Relaxed surfaces of Co2BiSbS2 (P21)

Miller indices refer to the conventional cell with roughly a = 5.9 Å, b = 5.9 Å, c = 5.9 Å, beta = 90.0°. A slab's termination, or an adsorbate's site, needn't be the most stable one. Unless it was free, the lattice is the bulk crystal's, which may come from another functional.

A (001) slab (4 Bi, 8 Co, 8 S and 4 Sb atoms), relaxed in r2SCAN+rVV10:
24
Lattice="5.8711 0 0 0 5.8722 0 0 0 24.8246" pbc="T T F"
Bi 2.04 0.952 7.15
S 0.729 3.811 7.535
Co 5.714 5.749 8.074
Co 2.709 3.1 8.413
S 3.614 5.186 8.612
Sb 5.057 2.193 8.718
S 2.133 2.085 10.223
Sb 0.698 5.027 10.227
Co 2.958 0.077 10.752
Co 0.081 2.717 11.039
S 5.07 0.638 11.639
Bi 3.642 3.641 11.696
Bi 2.072 0.705 13.129
S 0.645 3.574 13.186
Co 5.633 5.653 13.786
Co 2.757 3.013 14.072
Sb 5.017 2.091 14.597
S 3.582 5.021 14.602
Sb 0.658 5.129 16.106
S 2.1 2.249 16.213
Co 3.006 0.163 16.412
Co 0.001 2.813 16.751
S 4.985 0.875 17.289
Bi 3.675 3.888 17.675

A (010) slab (4 Bi, 8 Co, 8 S and 4 Sb atoms), relaxed in r2SCAN+rVV10 with the first 12 atoms held:
24
Lattice="5.8711 0 0 0.0522 5.8746 0 0 0 24.8014" pbc="T T F"
S 3.663 0.728 10.194
Sb 0.792 5.165 10.166
Co 5.727 1.554 10.801
Co 3.072 4.578 11.057
S 5.188 3.713 11.633
Bi 2.169 2.245 11.699
Sb 5.131 0.709 13.102
S 2.26 5.147 13.13
Co 0.197 4.32 13.737
Co 2.851 1.297 13.993
S 0.735 2.162 14.569
Bi 3.754 3.63 14.635
Sb 4.929 0.591 7.228
S 2.062 5.156 7.371
Co 0.163 4.321 8.003
Co 2.767 1.188 8.3
S 0.664 2.144 8.585
Bi 3.681 3.595 8.686
Sb 0.706 5.173 16.1
S 3.552 0.737 16.193
Co 5.644 1.649 16.429
Co 2.999 4.538 16.826
S 4.961 3.653 17.34
Bi 1.927 2.31 17.678

A (100) slab (4 Bi, 8 Co, 8 S and 4 Sb atoms), relaxed in r2SCAN+rVV10 with the first 12 atoms held:
24
Lattice="5.8722 0 0 0 5.8748 0 0 0 24.7987" pbc="T T F"
S 0.703 2.116 10.235
Sb 2.172 5.12 10.205
Co 5.743 4.27 10.793
Co 2.807 1.501 11.11
Sb 5.108 0.65 11.698
S 3.639 3.654 11.668
Bi 0.769 3.558 13.101
S 2.2 0.656 13.165
Co 3.063 4.501 13.791
Co 0.127 1.218 13.983
S 5.136 5.063 14.608
Bi 3.705 2.16 14.673
Bi 0.85 3.383 7.135
S 2.16 0.495 7.403
Co 3.04 4.489 8.041
Co 0.251 1.193 8.354
S 5.16 5.007 8.634
Bi 3.731 2.128 8.728
Sb 2.152 4.998 16.144
S 0.691 2 16.245
Co 5.655 4.137 16.489
Co 2.82 1.416 16.864
S 3.657 3.396 17.382
Sb 5.001 0.394 17.587

A (10-2) slab (8 Bi, 16 Co, 16 S and 8 Sb atoms), relaxed in r2SCAN+rVV10:
48
Lattice="5.8722 0 0 0 13.0831 0 0 0 24.9931" pbc="T T F"
Sb 0.091 0.932 8.044
Bi 4.162 4.273 7.976
S 3.471 7.61 8.169
S 4.953 10.724 8.281
Co 3.025 9.715 8.454
S 1.067 5.256 8.604
Co 5.248 6.543 8.672
Bi 0.677 8.717 8.821
Sb 1.996 11.949 8.793
S 2.317 2.253 8.877
Co 0.388 3.227 9.272
Co 2.891 6.047 9.733
Co 5.641 12.216 9.891
S 3.538 12.789 10.702
S 4.937 2.966 10.932
Bi 3.698 9.557 10.858
Co 2.947 1.964 10.967
Sb 5.038 6.269 11.03
Sb 2.066 4.275 11.379
Co 0.133 8.563 11.412
Bi 0.646 0.923 11.504
S 2.181 7.504 11.454
S 0.622 10.823 11.516
Co 2.71 11.347 12.436
Co 5.646 4.391 12.557
Bi 3.582 1.732 13.489
S 3.558 4.914 13.477
S 5.117 8.234 13.539
Co 3.069 7.175 13.581
Sb 5.002 11.463 13.614
Co 0.011 0.69 14.026
Sb 2.102 9.468 13.963
Bi 0.762 6.181 14.135
S 2.001 12.772 14.061
S 0.602 2.949 14.291
Co 2.705 3.522 15.102
Co 5.827 9.691 15.26
Co 3.324 12.511 15.721
S 5.253 0.402 16.116
Sb 4.932 3.789 16.2
Bi 3.613 7.021 16.172
Co 2.312 9.195 16.321
S 4.003 10.482 16.389
Co 0.088 6.023 16.539
S 2.017 5.014 16.712
S 0.535 8.127 16.824
Sb 3.027 1.723 16.949
Bi 1.226 11.465 17.017

A (001) slab (4 Bi, 8 Co, 8 S and 4 Sb atoms), relaxed in RPBE:
24
Lattice="5.9676 0 0 0 5.9686 0 0 0 25.001" pbc="T T F"
Bi 2.051 1.013 7.161
S 0.75 3.9 7.571
Co 5.794 5.856 8.093
Co 2.734 3.195 8.509
S 3.674 5.291 8.612
Sb 5.128 2.24 8.76
S 2.137 2.081 10.285
Sb 0.704 5.077 10.277
Co 3.001 0.069 10.789
Co 0.082 2.724 11.126
S 5.13 0.627 11.714
Bi 3.685 3.681 11.768
Bi 2.08 0.697 13.233
S 0.636 3.611 13.287
Co 5.684 5.708 13.875
Co 2.765 3.053 14.212
Sb 5.062 2.093 14.724
S 3.629 5.066 14.716
Sb 0.638 5.224 16.241
S 2.092 2.307 16.389
Co 3.032 0.211 16.492
Co 5.94 2.871 16.908
S 5.016 0.915 17.43
Bi 3.715 3.997 17.84

A (001) slab with H added as an adsorbate (4 Bi, 8 Co, 1 H, 8 S and 4 Sb atoms), relaxed in RPBE with the first 16 atoms held:
25
Lattice="5.9676 0 0 0 5.9686 0 0 0 25.001" pbc="T T F"
Bi 2.051 1.013 5.911
S 0.75 3.9 6.321
Co 5.794 5.856 6.843
Co 2.734 3.195 7.259
S 3.674 5.291 7.362
Sb 5.128 2.24 7.51
S 2.137 2.081 9.035
Sb 0.704 5.077 9.027
Co 3.001 0.069 9.539
Co 0.082 2.724 9.876
S 5.13 0.627 10.464
Bi 3.685 3.681 10.518
Bi 2.08 0.697 11.983
S 0.636 3.611 12.037
Co 5.684 5.708 12.625
Co 2.765 3.053 12.962
S 3.645 5.055 13.449
Sb 5.086 2.11 13.527
Sb 0.644 5.244 15.015
Co 3.083 0.24 15.202
S 2.136 2.357 15.179
Co 5.963 2.914 15.778
S 5.04 0.892 16.279
Bi 3.734 4.003 16.665
H 0.346 3.441 17.166

A (001) slab with H added as an adsorbate (4 Bi, 8 Co, 1 H, 8 S and 4 Sb atoms, net moment 1 μB), relaxed in RPBE with the first 16 atoms held:
25
Lattice="5.9676 0 0 0 5.9686 0 0 0 25.001" pbc="T T F"
Bi 2.051 1.013 5.911
S 0.75 3.9 6.321
Co 5.794 5.856 6.843
Co 2.734 3.195 7.259
S 3.674 5.291 7.362
Sb 5.128 2.24 7.51
S 2.137 2.081 9.035
Sb 0.704 5.077 9.027
Co 3.001 0.069 9.539
Co 0.082 2.724 9.876
S 5.13 0.627 10.464
Bi 3.685 3.681 10.518
Bi 2.08 0.697 11.983
S 0.636 3.611 12.037
Co 5.684 5.708 12.625
Co 2.765 3.053 12.962
Sb 5.056 2.063 13.42
S 3.613 5.112 13.471
Sb 0.637 5.22 15.044
S 2.078 2.293 15.125
H 4.703 3.667 15.229
Co 2.973 0.174 15.455
Co 5.891 2.835 15.648
S 4.996 0.851 16.261
Bi 3.434 3.93 16.831

A (001) slab with H added as an adsorbate (4 Bi, 8 Co, 1 H, 8 S and 4 Sb atoms, net moment 1 μB), relaxed in RPBE with the first 16 atoms held:
25
Lattice="5.9676 0 0 0 5.9686 0 0 0 25.001" pbc="T T F"
Bi 2.051 1.013 5.911
S 0.75 3.9 6.321
Co 5.794 5.856 6.843
Co 2.734 3.195 7.259
S 3.674 5.291 7.362
Sb 5.128 2.24 7.51
S 2.137 2.081 9.035
Sb 0.704 5.077 9.027
Co 3.001 0.069 9.539
Co 0.082 2.724 9.876
S 5.13 0.627 10.464
Bi 3.685 3.681 10.518
Bi 2.08 0.697 11.983
S 0.636 3.611 12.037
Co 5.684 5.708 12.625
Co 2.765 3.053 12.962
Sb 5.066 2.08 13.45
S 3.614 5.114 13.461
Sb 0.594 5.155 15.042
S 2.057 2.212 15.061
Co 2.931 0.164 15.47
Co 5.93 2.746 15.677
S 5.017 0.811 16.295
Bi 3.648 3.831 16.521
H 3.179 3.313 18.223

A (001) slab with H added as an adsorbate (4 Bi, 8 Co, 1 H, 8 S and 4 Sb atoms, net moment 1 μB), relaxed in RPBE with the first 16 atoms held:
25
Lattice="5.9676 0 0 0 5.9686 0 0 0 25.001" pbc="T T F"
Bi 2.051 1.013 5.911
S 0.75 3.9 6.321
Co 5.794 5.856 6.843
Co 2.734 3.195 7.259
S 3.674 5.291 7.362
Sb 5.128 2.24 7.51
S 2.137 2.081 9.035
Sb 0.704 5.077 9.027
Co 3.001 0.069 9.539
Co 0.082 2.724 9.876
S 5.13 0.627 10.464
Bi 3.685 3.681 10.518
Bi 2.08 0.697 11.983
S 0.636 3.611 12.037
Co 5.684 5.708 12.625
Co 2.765 3.053 12.962
Sb 5.055 2.104 13.43
S 3.626 5.103 13.478
Sb 0.667 5.018 14.982
S 2.117 2.155 15.097
Co 2.977 0.036 15.475
Co 5.93 2.71 15.679
S 5.026 0.75 16.24
Bi 3.638 3.746 16.7
H 5.266 0.428 17.554

A (001) slab with H added as an adsorbate (4 Bi, 8 Co, 1 H, 8 S and 4 Sb atoms, net moment 1 μB), relaxed in RPBE with the first 16 atoms held:
25
Lattice="5.9676 0 0 0 5.9686 0 0 0 25.001" pbc="T T F"
Bi 2.051 1.013 5.911
S 0.75 3.9 6.321
Co 5.794 5.856 6.843
Co 2.734 3.195 7.259
S 3.674 5.291 7.362
Sb 5.128 2.24 7.51
S 2.137 2.081 9.035
Sb 0.704 5.077 9.027
Co 3.001 0.069 9.539
Co 0.082 2.724 9.876
S 5.13 0.627 10.464
Bi 3.685 3.681 10.518
Bi 2.08 0.697 11.983
S 0.636 3.611 12.037
Co 5.684 5.708 12.625
Co 2.765 3.053 12.962
Sb 5.063 2.107 13.477
S 3.619 5.099 13.486
S 2.068 2.185 15.012
Sb 0.655 5.162 15.004
Co 3.018 0.146 15.43
Co 0.012 2.821 15.706
H 2.894 3.04 15.782
S 5.014 0.861 16.28
Bi 4.272 4.272 17.12
